Relaxed structures: Fm-3m CaS(100) on Cmcm Sr2Ta2O7(010)

4 cells of CaS(100) on 3 of Sr2Ta2O7(010), with [001] along [001]; the film is strained by +4.4% and +0.1% in the plane and −0.6% along its normal. The learned potential PET-MAD placed the film on the substrate, for up to three pairs of terminations. DFT then relaxed up to 6 Å on each side of the interface, with the rest of the substrate held and the rest of the film rigid, and the same atoms of each slab alone.

The interface (28 Ca, 84 O, 28 S, 24 Sr and 24 Ta atoms), relaxed in r2SCAN+rVV10:
188
Lattice="0 5.6893 0 -11.8646 0 0 0 0 57.6" pbc="T T F"
O -9.886 2.858 6.65
O -5.931 2.858 6.65
O -1.976 2.858 6.65
O -9.887 5.657 6.662
O -5.932 5.657 6.662
O -1.977 5.657 6.662
Sr -7.91 4.257 7.155
Sr -3.955 4.257 7.155
Sr 0 4.257 7.155
Ta -9.885 1.418 7.769
Ta -5.931 1.418 7.769
Ta -1.976 1.418 7.769
O -7.909 1.422 8.132
O -3.954 1.422 8.132
O 0 1.422 8.132
O -9.888 0.03 9.499
O -5.933 0.03 9.499
O -1.978 0.03 9.499
O -9.89 2.824 9.491
O -5.935 2.824 9.491
O -1.98 2.824 9.491
Sr -11.859 1.424 10.735
Sr -7.904 1.424 10.735
Sr -3.95 1.424 10.735
Ta -9.882 4.268 10.723
Ta -5.928 4.268 10.723
Ta -1.973 4.268 10.723
O -7.91 4.267 10.931
O -3.955 4.267 10.931
O 0 4.267 10.931
O -9.887 0 12.213
O -5.932 0 12.213
O -1.977 0 12.213
O -9.887 2.845 12.213
O -5.932 2.845 12.213
O -1.977 2.845 12.213
O -7.91 1.422 13.494
O -3.955 1.422 13.494
O 0 1.422 13.494
Ta -9.887 1.422 13.71
Ta -5.932 1.422 13.71
Ta -1.977 1.422 13.71
Sr -7.91 4.267 13.668
Sr -3.955 4.267 13.668
Sr 0 4.267 13.668
O -9.887 2.893 14.918
O -5.932 2.893 14.918
O -1.977 2.893 14.918
O -9.887 5.641 14.918
O -5.932 5.641 14.918
O -1.977 5.641 14.918
O -7.91 4.267 16.277
O -3.955 4.267 16.277
O 0 4.267 16.277
Ta -9.887 4.267 16.564
Ta -5.932 4.267 16.564
Ta -1.977 4.267 16.564
O -9.887 2.907 17.835
O -5.932 2.907 17.835
O -1.977 2.907 17.835
O -9.887 5.627 17.835
O -5.932 5.627 17.835
O -1.977 5.627 17.835
Sr -7.91 1.422 18.001
Sr -3.955 1.422 18.001
Sr 0 1.422 18.001
Sr -9.887 4.267 20.017
Sr -5.932 4.267 20.017
Sr -1.977 4.267 20.017
O -7.91 0.062 20.183
O -3.955 0.062 20.183
O 0 0.062 20.183
O -7.91 2.783 20.183
O -3.955 2.783 20.183
O 0 2.783 20.183
Ta -7.91 1.422 21.455
Ta -3.955 1.422 21.455
Ta 0 1.422 21.455
O -9.887 1.422 21.741
O -5.932 1.422 21.741
O -1.977 1.422 21.741
O -7.91 0.048 23.1
O -3.955 0.048 23.1
O 0 0.048 23.1
O -7.91 2.796 23.1
O -3.955 2.796 23.1
O 0 2.796 23.1
Ta -7.91 4.267 24.309
Ta -3.955 4.267 24.309
Ta 0 4.267 24.309
Sr -9.887 1.422 24.351
Sr -5.932 1.422 24.351
Sr -1.977 1.422 24.351
O -9.887 4.267 24.524
O -5.932 4.267 24.524
O -1.977 4.267 24.524
O -7.91 0 25.805
O -3.955 0 25.805
O 0 0 25.805
O -7.91 2.845 25.805
O -3.955 2.845 25.805
O 0 2.845 25.805
O -1.977 1.344 27.117
O -9.886 1.463 27.089
O -5.933 1.462 27.089
Ta -11.862 1.448 27.309
Ta -7.91 1.391 27.308
Ta -3.957 1.449 27.309
Sr -9.891 4.245 27.252
Sr -5.927 4.246 27.252
Sr -1.977 4.318 27.258
O -3.876 2.977 28.44
O -0.079 2.975 28.442
O -7.91 5.481 28.365
O -11.746 0.038 28.584
O -4.072 0.041 28.586
O -7.909 2.731 28.638
O -9.886 4.036 29.895
O -5.933 4.039 29.895
O -1.977 4.652 29.911
Ta -11.859 4.287 30.196
Ta -7.909 4.304 30.182
Ta -3.959 4.287 30.196
O -7.911 0.252 30.947
Sr -1.977 1.064 31.236
Sr -9.895 1.689 31.169
Sr -5.923 1.685 31.169
O -3.669 2.772 31.163
O -0.287 2.775 31.169
O -4.24 5.55 31.54
O -11.575 5.552 31.538
O -7.908 3.124 31.647
S -7.902 0.109 34.04
S -10.836 2.747 34.032
S -4.968 2.746 34.032
Ca -7.903 2.974 34.048
Ca -10.936 5.566 34.014
Ca -4.87 5.566 34.014
S -1.97 0.071 34.07
Ca -1.968 2.937 34.176
Ca -7.902 0.028 36.828
S -10.89 5.655 36.845
S -4.914 5.655 36.845
Ca -1.97 0.02 36.892
Ca -10.825 2.811 36.852
Ca -4.979 2.811 36.851
S -7.902 2.872 36.877
S -1.969 2.864 36.871
S -10.868 2.84 39.676
Ca -7.902 2.84 39.676
S -4.936 2.84 39.676
Ca -1.969 2.84 39.676
Ca -10.868 5.685 39.676
S -7.902 5.685 39.676
Ca -4.936 5.685 39.676
S -1.969 5.685 39.676
Ca -10.868 2.84 42.502
S -7.902 2.84 42.502
Ca -4.936 2.84 42.502
S -1.969 2.84 42.502
S -10.868 5.685 42.502
Ca -7.902 5.685 42.502
S -4.936 5.685 42.502
Ca -1.969 5.685 42.502
S -10.868 2.84 45.328
Ca -7.902 2.84 45.328
S -4.936 2.84 45.328
Ca -1.969 2.84 45.328
Ca -10.868 5.685 45.328
S -7.902 5.685 45.328
Ca -4.936 5.685 45.328
S -1.969 5.685 45.328
S -7.902 2.841 48.133
S -1.97 2.841 48.133
S -10.868 5.686 48.133
S -4.936 5.686 48.133
Ca -10.861 2.84 48.167
Ca -4.929 2.84 48.167
Ca -7.895 5.685 48.167
Ca -1.963 5.685 48.167
Ca -7.897 2.839 50.901
Ca -1.965 2.839 50.901
Ca -10.863 5.684 50.901
Ca -4.931 5.684 50.901
S -10.864 2.841 50.986
S -4.932 2.841 50.986
S -7.898 5.685 50.986
S -1.966 5.685 50.986

The strained slab of Fm-3m CaS(100) alone (28 Ca and 28 S atoms), relaxed in r2SCAN+rVV10:
56
Lattice="0 5.6893 0 -11.8646 0 0 0 0 30.24" pbc="T T F"
S -7.898 0.007 6.636
S -1.965 0.005 6.638
S -10.865 2.85 6.635
S -4.932 2.85 6.636
Ca -10.866 0.002 6.723
Ca -4.928 0.002 6.723
Ca -7.897 2.849 6.721
Ca -1.964 2.849 6.723
S -10.866 0.004 9.487
Ca -7.899 0.004 9.454
S -4.935 0.004 9.487
Ca -1.966 0.003 9.458
Ca -10.863 2.848 9.455
Ca -4.934 2.847 9.455
S -1.968 2.85 9.489
S -7.9 2.85 9.487
Ca -10.867 0.004 12.295
S -7.9 0.004 12.295
Ca -4.934 0.004 12.295
S -1.968 0.004 12.295
S -10.867 2.849 12.295
Ca -7.9 2.849 12.295
S -4.934 2.849 12.295
Ca -1.968 2.849 12.295
S -10.867 0.004 15.121
Ca -7.9 0.004 15.121
S -4.934 0.004 15.121
Ca -1.968 0.004 15.121
Ca -10.867 2.849 15.121
S -7.9 2.849 15.121
Ca -4.934 2.849 15.121
S -1.968 2.849 15.121
Ca -10.867 0.004 17.947
S -7.9 0.004 17.947
Ca -4.934 0.004 17.947
S -1.968 0.004 17.947
S -10.867 2.849 17.947
Ca -7.9 2.849 17.947
S -4.934 2.849 17.947
Ca -1.968 2.849 17.947
S -10.867 0.005 20.752
Ca -7.894 0.005 20.786
S -4.935 0.005 20.752
Ca -1.962 0.005 20.786
Ca -10.86 2.849 20.786
S -7.901 2.85 20.752
Ca -4.928 2.849 20.786
S -1.969 2.85 20.752
Ca -10.862 0.004 23.52
Ca -4.93 0.004 23.52
Ca -7.896 2.848 23.52
Ca -1.964 2.848 23.52
S -7.897 0.005 23.605
S -1.965 0.005 23.605
S -10.863 2.85 23.605
S -4.931 2.85 23.605
